Relaxed structures from a DFT study of NiO(CH2CHCH2) adsorbed on Ni(111)

They can include metastable forms and reference structures, such as a clean host or a free molecule. Learned potentials proposed many of the starting structures, and made any amorphous part.

A slab (C3H5Ni65O, net moment 39.1 μB), relaxed in rev-vdW-DF2 with the first 32 atoms held:
74
Lattice="9.8909 0 0 -4.9455 8.5658 0 0 0 22.5" pbc="T T F"
Ni 0 0 6
Ni 2.473 0 6
Ni 4.946 0 6
Ni 7.418 0 6
Ni -1.236 2.141 6
Ni 1.236 2.141 6
Ni 3.709 2.141 6
Ni 6.182 2.141 6
Ni -2.473 4.283 6
Ni 0 4.283 6
Ni 2.473 4.283 6
Ni 4.946 4.283 6
Ni -3.709 6.424 6
Ni -1.236 6.424 6
Ni 1.236 6.424 6
Ni 3.709 6.424 6
Ni 0 1.428 8.019
Ni 2.473 1.428 8.019
Ni 4.946 1.428 8.019
Ni 7.418 1.428 8.019
Ni -1.236 3.569 8.019
Ni 1.236 3.569 8.019
Ni 3.709 3.569 8.019
Ni 6.182 3.569 8.019
Ni -2.473 5.71 8.019
Ni 0 5.71 8.019
Ni 2.473 5.71 8.019
Ni 4.946 5.71 8.019
Ni -3.709 7.852 8.019
Ni -1.236 7.852 8.019
Ni 1.236 7.852 8.019
Ni 3.709 7.852 8.019
Ni 1.239 0.711 10.024
Ni 3.708 0.721 10.017
Ni 6.171 0.721 10.005
Ni 8.658 0.709 10.015
Ni 7.421 2.839 10.046
Ni 2.48 2.858 10.023
Ni -1.231 4.992 10.018
Ni 1.239 4.989 10.02
Ni 6.18 4.992 10.034
Ni -2.48 7.128 10.046
Ni 0.008 7.136 10.019
Ni 2.49 7.121 10.039
Ni 4.947 7.133 10.047
Ni -0.012 2.84 10.054
Ni 4.966 2.866 10.082
Ni 3.717 5.011 10.058
Ni 0.069 0.021 12.015
Ni 2.49 0.008 12.019
Ni 1.266 2.147 12.026
Ni 3.707 2.136 12.029
Ni -2.432 4.291 11.989
Ni 0.012 4.28 12.026
Ni 2.454 4.275 12.017
Ni -1.215 6.412 12.023
Ni 1.229 6.396 12.013
Ni -0.054 8.542 11.999
Ni 2.397 8.515 11.955
Ni -1.19 2.146 12.13
Ni 6.171 2.136 12.138
Ni 4.928 4.275 12.089
Ni -3.668 6.427 12.072
Ni 3.726 6.457 12.181
O 7.494 1.286 13.304
C 5.011 5.774 13.68
H 6.103 6.066 13.847
H 4.948 4.688 13.981
Ni 3.625 8.501 13.97
C 4.189 6.598 14.608
H 3.268 6.124 14.967
H -4.107 7.942 15.237
C 4.724 7.686 15.34
H 4.254 7.969 16.289

A slab (C3H5Ni65O, net moment 39.6 μB), relaxed in rev-vdW-DF2 with the first 32 atoms held:
74
Lattice="9.8909 0 0 -4.9455 8.5658 0 0 0 22.5" pbc="T T F"
Ni 0 0 6
Ni 2.473 0 6
Ni 4.946 0 6
Ni 7.418 0 6
Ni -1.236 2.141 6
Ni 1.236 2.141 6
Ni 3.709 2.141 6
Ni 6.182 2.141 6
Ni -2.473 4.283 6
Ni 0 4.283 6
Ni 2.473 4.283 6
Ni 4.946 4.283 6
Ni -3.709 6.424 6
Ni -1.236 6.424 6
Ni 1.236 6.424 6
Ni 3.709 6.424 6
Ni 0 1.428 8.019
Ni 2.473 1.428 8.019
Ni 4.946 1.428 8.019
Ni 7.418 1.428 8.019
Ni -1.236 3.569 8.019
Ni 1.236 3.569 8.019
Ni 3.709 3.569 8.019
Ni 6.182 3.569 8.019
Ni -2.473 5.71 8.019
Ni 0 5.71 8.019
Ni 2.473 5.71 8.019
Ni 4.946 5.71 8.019
Ni -3.709 7.852 8.019
Ni -1.236 7.852 8.019
Ni 1.236 7.852 8.019
Ni 3.709 7.852 8.019
Ni 1.239 0.723 10.044
Ni 3.72 0.699 10.034
Ni 6.187 0.707 10.032
Ni 8.649 0.701 10.043
Ni 0.012 2.857 10.034
Ni 2.472 2.852 10.025
Ni 4.947 2.854 10.012
Ni 7.429 2.856 10.014
Ni -1.215 4.986 10.045
Ni 3.706 4.986 10.034
Ni 6.19 4.995 10.021
Ni -2.467 7.131 10.021
Ni 0.011 7.136 10.046
Ni 2.473 7.133 10.048
Ni 4.944 7.131 10.027
Ni 1.243 5.012 10.058
Ni 3.753 2.119 11.991
Ni 8.628 2.128 12
Ni 6.191 2.189 11.988
Ni -2.474 4.288 12.022
Ni 4.974 4.284 12.017
Ni -3.706 6.419 12.028
Ni -1.267 6.414 12.018
Ni 3.737 6.4 12.027
Ni -2.477 8.545 12.015
Ni 4.954 8.543 12.02
Ni 4.925 0.017 12.071
Ni 7.447 0.011 12.082
Ni 1.242 2.076 12.1
Ni -0.036 4.292 12.101
Ni 2.546 4.26 12.054
Ni 1.225 6.496 12.123
O 1.258 3.529 13.291
C 1.187 8.055 13.68
H 7.078 0.089 13.887
H 5.293 0.235 13.871
Ni 1.469 5.135 14.085
C 1.072 6.981 14.707
H 3.19 6.742 15.144
H 0.07 6.885 15.147
C 2.172 6.416 15.381
H 2.032 5.967 16.37

A slab (C3H5Ni65O, net moment 38.8 μB), relaxed in rev-vdW-DF2 with the first 32 atoms held:
74
Lattice="9.8909 0 0 -4.9455 8.5658 0 0 0 22.5" pbc="T T F"
Ni 0 0 6
Ni 2.473 0 6
Ni 4.946 0 6
Ni 7.418 0 6
Ni -1.236 2.141 6
Ni 1.236 2.141 6
Ni 3.709 2.141 6
Ni 6.182 2.141 6
Ni -2.473 4.283 6
Ni 0 4.283 6
Ni 2.473 4.283 6
Ni 4.946 4.283 6
Ni -3.709 6.424 6
Ni -1.236 6.424 6
Ni 1.236 6.424 6
Ni 3.709 6.424 6
Ni 0 1.428 8.019
Ni 2.473 1.428 8.019
Ni 4.946 1.428 8.019
Ni 7.418 1.428 8.019
Ni -1.236 3.569 8.019
Ni 1.236 3.569 8.019
Ni 3.709 3.569 8.019
Ni 6.182 3.569 8.019
Ni -2.473 5.71 8.019
Ni 0 5.71 8.019
Ni 2.473 5.71 8.019
Ni 4.946 5.71 8.019
Ni -3.709 7.852 8.019
Ni -1.236 7.852 8.019
Ni 1.236 7.852 8.019
Ni 3.709 7.852 8.019
Ni 1.241 0.717 10.016
Ni 3.721 0.715 10.029
Ni 8.653 0.704 10.032
Ni 0.004 2.85 10.017
Ni 4.951 2.844 10.034
Ni 7.409 2.842 10.043
Ni -1.231 4.995 10.017
Ni 1.246 4.999 10.033
Ni 3.708 5 10.031
Ni 6.188 4.993 10.012
Ni -2.467 7.139 10.016
Ni 2.473 7.141 10.044
Ni 4.932 7.125 10.04
Ni 6.2 0.701 10.061
Ni 2.494 2.864 10.066
Ni 0.017 7.142 10.055
Ni 0.052 0.011 12
Ni 1.231 2.148 12.016
Ni -1.216 2.153 12.015
Ni -2.463 4.289 12.018
Ni -0.028 4.259 12.003
Ni 4.977 4.312 11.982
Ni -3.686 6.415 12.013
Ni -1.259 6.405 12.013
Ni -2.507 8.544 12.001
Ni 3.666 2.165 12.11
Ni 6.214 2.177 12.1
Ni 2.472 4.289 12.079
Ni 1.192 6.4 12.067
Ni 3.738 6.419 12.106
Ni -0.044 8.526 12.069
Ni 2.594 8.551 12.128
O 4.922 1.442 13.314
C 2.404 5.742 13.731
Ni 6.265 0.508 14.044
H 1.353 6.086 13.953
C 3.408 6.748 14.034
H 2.562 4.736 14.166
C 3.027 8.163 14.169
H 8.814 0.219 14.511
H 4.348 6.432 14.503
H 2.206 8.219 15.07

A slab (C3H5Ni65O, net moment 38.8 μB), relaxed in rev-vdW-DF2 with the first 32 atoms held:
74
Lattice="9.8909 0 0 -4.9455 8.5658 0 0 0 22.5" pbc="T T F"
Ni 0 0 6
Ni 2.473 0 6
Ni 4.946 0 6
Ni 7.418 0 6
Ni -1.236 2.141 6
Ni 1.236 2.141 6
Ni 3.709 2.141 6
Ni 6.182 2.141 6
Ni -2.473 4.283 6
Ni 0 4.283 6
Ni 2.473 4.283 6
Ni 4.946 4.283 6
Ni -3.709 6.424 6
Ni -1.236 6.424 6
Ni 1.236 6.424 6
Ni 3.709 6.424 6
Ni 0 1.428 8.019
Ni 2.473 1.428 8.019
Ni 4.946 1.428 8.019
Ni 7.418 1.428 8.019
Ni -1.236 3.569 8.019
Ni 1.236 3.569 8.019
Ni 3.709 3.569 8.019
Ni 6.182 3.569 8.019
Ni -2.473 5.71 8.019
Ni 0 5.71 8.019
Ni 2.473 5.71 8.019
Ni 4.946 5.71 8.019
Ni -3.709 7.852 8.019
Ni -1.236 7.852 8.019
Ni 1.236 7.852 8.019
Ni 3.709 7.852 8.019
Ni 1.247 0.712 10.009
Ni 6.178 0.706 10.038
Ni 8.67 0.717 10.045
Ni 2.499 2.844 10.042
Ni -0.012 2.863 9.997
Ni -1.244 5 10.019
Ni 1.242 4.993 10.025
Ni 3.719 4.992 10.021
Ni 6.181 4.984 10.024
Ni -2.469 7.139 10.019
Ni 2.482 7.131 10.015
Ni 3.73 0.713 10.075
Ni 4.933 2.833 10.062
Ni 7.426 2.832 10.07
Ni 0.005 7.153 10.051
Ni 4.954 7.154 10.052
Ni 1.204 2.243 11.931
Ni 6.193 2.135 12.035
Ni -0.019 4.342 11.998
Ni 2.489 4.301 12.015
Ni 4.946 4.276 12.025
Ni 7.414 4.275 12.03
Ni -1.244 6.407 12.014
Ni 1.259 6.41 12.025
Ni 3.724 6.407 12.02
Ni 6.188 6.385 12.022
Ni -2.465 8.498 11.999
Ni 2.491 8.531 11.979
Ni 8.645 2.148 12.15
Ni 4.967 8.516 12.129
Ni 3.671 2.122 12.242
Ni 0.035 8.531 12.188
O 0.179 1.413 13.306
Ni 1.919 1.268 13.918
C 5.035 0.894 14.089
C 0.14 8.036 14.133
H 5.977 1.443 14.25
C 3.808 1.68 14.258
H 1.085 7.562 14.414
H -0.756 7.495 14.457
H 3.982 2.673 14.698
H 3.122 1.07 15.017

A slab (C3H5Ni65O, net moment 38.8 μB), relaxed in rev-vdW-DF2 with the first 32 atoms held:
74
Lattice="9.8909 0 0 -4.9455 8.5658 0 0 0 22.5" pbc="T T F"
Ni 0 0 6
Ni 2.473 0 6
Ni 4.946 0 6
Ni 7.418 0 6
Ni -1.236 2.141 6
Ni 1.236 2.141 6
Ni 3.709 2.141 6
Ni 6.182 2.141 6
Ni -2.473 4.283 6
Ni 0 4.283 6
Ni 2.473 4.283 6
Ni 4.946 4.283 6
Ni -3.709 6.424 6
Ni -1.236 6.424 6
Ni 1.236 6.424 6
Ni 3.709 6.424 6
Ni 0 1.428 8.019
Ni 2.473 1.428 8.019
Ni 4.946 1.428 8.019
Ni 7.418 1.428 8.019
Ni -1.236 3.569 8.019
Ni 1.236 3.569 8.019
Ni 3.709 3.569 8.019
Ni 6.182 3.569 8.019
Ni -2.473 5.71 8.019
Ni 0 5.71 8.019
Ni 2.473 5.71 8.019
Ni 4.946 5.71 8.019
Ni -3.709 7.852 8.019
Ni -1.236 7.852 8.019
Ni 1.236 7.852 8.019
Ni 3.709 7.852 8.019
Ni 6.17 0.721 9.997
Ni 8.681 0.702 10.042
Ni 2.472 2.842 10.024
Ni 0.01 2.851 10.021
Ni 4.938 2.859 10.019
Ni 7.424 2.852 10.024
Ni -1.228 4.989 10.014
Ni 3.713 4.998 10.019
Ni -2.476 7.13 10.038
Ni 0.016 7.141 10.045
Ni 2.483 7.136 10.009
Ni 1.224 0.692 10.062
Ni 3.717 0.69 10.071
Ni 1.245 5.012 10.052
Ni 6.187 5.012 10.051
Ni 4.966 7.138 10.075
Ni 7.386 0.101 11.931
Ni 1.237 2.135 12.025
Ni 3.705 2.134 12.031
Ni -1.22 2.16 12.015
Ni 6.163 2.2 11.998
Ni 2.479 4.243 12.023
Ni -2.451 4.269 12.025
Ni 0.014 4.266 12.02
Ni 4.938 4.265 12.014
Ni -1.218 6.389 11.979
Ni 3.718 6.356 12
Ni -2.462 8.559 12.037
Ni 4.936 0.007 12.15
Ni 1.258 6.375 12.129
Ni -3.674 6.39 12.188
Ni 4.906 8.547 12.241
O 1.414 7.837 13.306
Ni 3.155 7.693 13.918
C 6.338 5.918 14.136
C -3.617 7.341 14.084
H -2.679 7.899 14.24
C 5.041 8.116 14.257
H -2.601 5.456 14.416
H 5.449 5.37 14.468
H 0.262 0.544 14.699
H 4.362 7.496 15.014
